Relaxed crystal structures

Ni11O10 (P-3m1), relaxed in r2SCAN:
{"group": "P-3m1", "cell": {"a": 2.925, "c": 26.04}, "sites": [["Ni", "1a", 0, 0, 0], ["O", "2d", "1/3", "2/3", 0.0464], ["Ni", "2d", "1/3", "2/3", 0.9072], ["O", "2c", 0, 0, 0.1391], ["Ni", "2d", "1/3", "2/3", 0.1855], ["O", "2d", "1/3", "2/3", 0.7681], ["Ni", "2c", 0, 0, 0.2783], ["O", "2d", "1/3", "2/3", 0.3247], ["Ni", "2d", "1/3", "2/3", 0.6289], ["O", "2c", 0, 0, 0.4171], ["Ni", "2d", "1/3", "2/3", 0.4637]]}

Ni15O14 (C2/m), relaxed in r2SCAN:
{"group": "C2/m", "cell": {"a": 61.735, "b": 2.936, "c": 2.933, "beta": 92.37}, "sites": [["Ni", "2a", 0, 0, 0], ["Ni", "4i", 0.0642, 0, 0.1058], ["Ni", "4i", 0.1317, 0, 0.1575], ["Ni", "4i", 0.1993, 0, 0.2103], ["Ni", "4i", 0.2669, 0, 0.2632], ["Ni", "4i", 0.3345, 0, 0.3161], ["Ni", "4i", 0.4021, 0, 0.3691], ["Ni", "4i", 0.4709, 0, 0.4074], ["O", "4i", 0.0307, 0, 0.086], ["O", "4i", 0.0979, 0, 0.1309], ["O", "4i", 0.1655, 0, 0.1839], ["O", "4i", 0.2331, 0, 0.2368], ["O", "4i", 0.3007, 0, 0.2897], ["O", "4i", 0.3683, 0, 0.3426], ["O", "4i", 0.436, 0, 0.3956]]}

Ni8O7 (P21/m), relaxed in r2SCAN:
{"group": "P2_1/m", "cell": {"a": 2.934, "b": 2.937, "c": 32.058, "beta": 90.18}, "sites": [["Ni", "2e", 0.2109, 0.25, 0.0749], ["Ni", "2e", 0.2272, 0.25, 0.2073], ["Ni", "2e", 0.2372, 0.25, 0.3374], ["Ni", "2e", 0.2442, 0.25, 0.9815], ["Ni", "2e", 0.2474, 0.25, 0.4675], ["Ni", "2e", 0.2577, 0.25, 0.5976], ["Ni", "2e", 0.2679, 0.25, 0.7276], ["Ni", "2e", 0.2788, 0.25, 0.8574], ["O", "2e", 0.2221, 0.25, 0.142], ["O", "2e", 0.2322, 0.25, 0.2723], ["O", "2e", 0.2423, 0.25, 0.4024], ["O", "2e", 0.2526, 0.25, 0.5325], ["O", "2e", 0.2628, 0.25, 0.6626], ["O", "2e", 0.2727, 0.25, 0.7925], ["O", "2e", 0.2851, 0.25, 0.9209]]}

Ni6O5 (P4/mmm), relaxed in r2SCAN:
{"group": "P4/mmm", "cell": {"a": 2.935, "c": 35.388}, "sites": [["Ni", "1c", 0.5, 0.5, 0], ["Ni", "2g", 0, 0, 0.0346], ["O", "2g", 0, 0, 0.0889], ["Ni", "2h", 0.5, 0.5, 0.0855], ["Ni", "2g", 0, 0, 0.1467], ["O", "2h", 0.5, 0.5, 0.1463], ["O", "2g", 0, 0, 0.2055], ["Ni", "2h", 0.5, 0.5, 0.2053], ["Ni", "2g", 0, 0, 0.2643], ["O", "2h", 0.5, 0.5, 0.2643], ["O", "2g", 0, 0, 0.3232], ["Ni", "2h", 0.5, 0.5, 0.3232], ["Ni", "2g", 0, 0, 0.3822], ["O", "2h", 0.5, 0.5, 0.3822], ["O", "2g", 0, 0, 0.4411], ["Ni", "2h", 0.5, 0.5, 0.4411], ["Ni", "1b", 0, 0, 0.5], ["O", "1d", 0.5, 0.5, 0.5]]}

Ni8O7 (P-3m1), relaxed in r2SCAN:
{"group": "P-3m1", "cell": {"a": 2.913, "c": 37.681}, "sites": [["Ni", "1a", 0, 0, 0], ["O", "2d", "1/3", "2/3", 0.0322], ["Ni", "2d", "1/3", "2/3", 0.9356], ["O", "2c", 0, 0, 0.0966], ["Ni", "2d", "1/3", "2/3", 0.1287], ["O", "2d", "1/3", "2/3", 0.8391], ["Ni", "2c", 0, 0, 0.1931], ["O", "2d", "1/3", "2/3", 0.2253], ["Ni", "2d", "1/3", "2/3", 0.7425], ["O", "2c", 0, 0, 0.2897], ["Ni", "2d", "1/3", "2/3", 0.3218], ["O", "2d", "1/3", "2/3", 0.646], ["Ni", "2c", 0, 0, 0.3863], ["O", "2d", "1/3", "2/3", 0.418], ["Ni", "2d", "1/3", "2/3", 0.5495], ["Ni", "1b", 0, 0, 0.5]]}

Ni17O16 (R3m), relaxed in r2SCAN:
{"group": "R3m", "cell": {"a": 6.02, "c": 29.316}, "sites": [["Ni", "3a", 0, 0, 0.0625], ["Ni", "3a", 0, 0, 0.9779], ["Ni", "9b", 0.5018, 0.4982, -0.0204], ["Ni", "3a", 0, 0, 0.7328], ["Ni", "9b", 0.2006, 0.7994, 0.0658], ["Ni", "3a", 0, 0, 0.4855], ["Ni", "9b", 0.8318, 0.1682, 0.1522], ["Ni", "3a", 0, 0, 0.2322], ["Ni", "9b", 0.4996, 0.5004, 0.2324], ["O", "3a", 0, 0, 0.3463], ["O", "9b", 0.8304, 0.1696, 0.0218], ["O", "3a", 0, 0, 0.1242], ["O", "9b", 0.5006, 0.4994, 0.1089], ["O", "3a", 0, 0, 0.8574], ["O", "9b", 0.17, 0.83, 0.1932], ["O", "3a", 0, 0, 0.607], ["O", "9b", 0.8318, 0.1682, 0.2723]]}

Ni4O3 (P4/mmm), relaxed in r2SCAN:
{"group": "P4/mmm", "cell": {"a": 2.931, "c": 37.98}, "sites": [["Ni", "1a", 0, 0, 0], ["Ni", "2h", 0.5, 0.5, 0.033], ["Ni", "2g", 0, 0, 0.0656], ["O", "2g", 0, 0, 0.1167], ["Ni", "2h", 0.5, 0.5, 0.1134], ["Ni", "2g", 0, 0, 0.1705], ["O", "2h", 0.5, 0.5, 0.1701], ["O", "2g", 0, 0, 0.2254], ["Ni", "2h", 0.5, 0.5, 0.2252], ["Ni", "2g", 0, 0, 0.2802], ["O", "2h", 0.5, 0.5, 0.2802], ["O", "2g", 0, 0, 0.3352], ["Ni", "2h", 0.5, 0.5, 0.3351], ["Ni", "2g", 0, 0, 0.3901], ["O", "2h", 0.5, 0.5, 0.3901], ["O", "2g", 0, 0, 0.445], ["Ni", "2h", 0.5, 0.5, 0.445], ["Ni", "1b", 0, 0, 0.5], ["O", "1d", 0.5, 0.5, 0.5]]}

Ni4O3 (P2/m), relaxed in r2SCAN:
{"group": "P2/m", "cell": {"a": 2.914, "b": 2.893, "c": 7.976, "beta": 92.22}, "sites": [["Ni", "1a", 0, 0, 0], ["Ni", "1c", 0, 0, 0.5], ["Ni", "2n", 0.4538, 0.5, 0.7277], ["O", "1e", 0.5, 0.5, 0], ["O", "2m", 0.0387, 0, 0.2611]]}

Ni4O3 (Pm-3m), relaxed in r2SCAN:
{"group": "Pm-3m", "cell": {"a": 4.085}, "sites": [["Ni", "1a", 0, 0, 0], ["Ni", "3c", 0, 0.5, 0.5], ["O", "3d", 0.5, 0, 0]]}
